Relaxed surfaces of BRu3 (P6322)

Miller indices refer to the conventional cell with roughly a = 5.0 Å, c = 4.4 Å. A slab's termination, or an adsorbate's site, needn't be the most stable one. Unless it was free, the lattice is the bulk crystal's, which may come from another functional.

A (0001) slab (12 B and 36 Ru atoms), relaxed in r2SCAN with the first 18 atoms held:
48
Lattice="4.8859 0 0 0 8.4626 0 0 0 28.7065" pbc="T T F"
B 2.443 1.41 11.972
B 0 5.642 11.972
Ru 1.544 0 13.163
Ru 4.114 1.337 13.163
Ru 1.671 2.894 13.163
Ru 3.987 4.231 13.163
Ru 1.671 5.568 13.163
Ru 4.114 7.126 13.163
B 0 2.821 14.353
B 2.443 7.052 14.353
Ru 3.342 0 15.544
Ru 0.772 1.337 15.544
Ru 3.215 2.894 15.544
Ru 0.899 4.231 15.544
Ru 3.215 5.568 15.544
Ru 0.772 7.126 15.544
B 2.443 1.41 16.734
B 0 5.642 16.734
B 4.505 6.05 7.192
Ru 3.228 4.927 8.19
Ru 4.225 7.642 8.379
Ru 1.633 0.277 8.708
Ru 4.075 1.659 8.747
Ru 0.887 5.492 8.708
Ru 1.647 2.851 8.819
B 4.572 3.753 9.171
B 2.542 6.815 9.273
Ru 0.751 7.186 10.734
Ru 0.682 1.403 10.84
Ru 3.245 2.929 10.803
Ru 3.257 8.39 10.764
Ru 3.122 5.618 10.887
Ru 0.823 4.067 10.97
Ru 1.62 8.298 17.737
Ru 4.207 1.386 17.819
Ru 4.071 4.159 17.943
Ru 1.761 5.634 17.867
Ru 4.083 7.16 17.903
Ru 1.692 2.954 17.972
B 4.787 2.584 19.433
B 2.756 7.984 19.536
Ru 0.796 7.082 19.888
Ru 1.556 1.261 19.998
Ru 0.81 4.508 19.998
Ru 3.254 5.891 19.96
Ru 3.104 3.41 20.328
Ru 4.1 0.695 20.516
B 2.823 1.819 21.514

A (10-12) slab (24 B and 72 Ru atoms), relaxed in r2SCAN with the first 36 atoms held:
96
Lattice="9.7105 0 0 0 9.7718 0 0 0 26.8706" pbc="T T F"
Ru 9.524 3.215 11.36
Ru 4.668 4.114 11.36
Ru 9.524 8.101 11.36
Ru 4.668 9 11.36
B 1.69 2.443 11.67
B 1.69 7.329 11.67
Ru 8.358 0.899 12.016
Ru 3.503 1.544 12.016
Ru 8.358 5.785 12.016
Ru 3.503 6.43 12.016
B 5.316 2.443 12.362
B 5.316 7.329 12.362
Ru 7.193 3.215 12.672
Ru 2.338 4.114 12.672
Ru 7.193 8.101 12.672
Ru 2.338 9 12.672
Ru 5.836 0.772 13.435
Ru 0.981 1.671 13.435
Ru 5.836 5.658 13.435
Ru 0.981 6.557 13.435
B 7.713 0 13.745
B 7.713 4.886 13.745
Ru 4.671 3.342 14.091
Ru 9.526 3.987 14.091
Ru 4.671 8.228 14.091
Ru 9.526 8.873 14.091
B 1.629 0 14.437
B 1.629 4.886 14.437
Ru 3.506 0.772 14.747
Ru 8.361 1.671 14.747
Ru 3.506 5.658 14.747
Ru 8.361 6.557 14.747
Ru 2.149 3.215 15.51
Ru 7.004 4.114 15.51
Ru 2.149 8.101 15.51
Ru 7.004 9 15.51
Ru 2.392 4.17 7.698
B 3.262 2.142 7.759
B 9.512 7.855 7.794
Ru 8.001 9.273 7.848
Ru 6.393 1.961 7.968
Ru 6.491 6.665 8.007
B 8.166 2.907 8.086
B 2.953 7.694 8.1
Ru 1.343 9.189 8.073
Ru 1.344 1.847 8.312
Ru 1.299 6.419 8.291
Ru 0.049 3.993 8.622
B 5.875 0.18 8.813
B 5.677 5.089 8.833
Ru 4.583 3.311 8.862
Ru 4.885 8.131 8.908
Ru 3.725 0.729 9.238
Ru 3.673 5.716 9.324
Ru 8.494 6.772 9.304
B 9.388 8.953 9.402
Ru 8.511 1.403 9.514
Ru 7.1 3.869 9.842
Ru 2.378 3.497 10.079
Ru 2.53 8.26 10.083
B 8.841 4.904 10.204
Ru 7.219 9.024 10.262
Ru 1.038 0.678 10.618
Ru 5.998 1.522 10.589
Ru 5.971 6.344 10.63
Ru 1.055 5.626 10.722
Ru 5.79 1.695 15.91
Ru 0.881 5.955 16.046
Ru 5.907 6.644 16.006
Ru 0.831 0.982 16.108
B 3.722 1.912 16.482
B 3.818 6.854 16.452
Ru 4.47 3.965 16.625
Ru 4.627 8.949 16.594
Ru 9.255 3.197 16.653
Ru 9.281 8.295 16.694
B 7.997 6.682 16.884
Ru 8.104 0.873 17.234
B 6.669 2.864 17.411
Ru 1.69 4.296 17.845
Ru 7.218 4.948 17.883
Ru 6.785 8.284 17.93
Ru 1.964 9.134 17.941
Ru 2.527 6.715 18.013
B 0.026 9.723 18.197
Ru 4.993 6.037 18.346
Ru 9.505 5.985 18.266
B 3.681 0.332 18.353
Ru 5.65 0.903 18.418
Ru 3.288 2.355 18.415
Ru 0.775 1.869 18.533
B 3.559 4.61 18.693
B 9.522 3.948 18.764
Ru 7.933 2.694 19.025
Ru 4.443 8.26 19.045
Ru 5.462 3.519 19.053
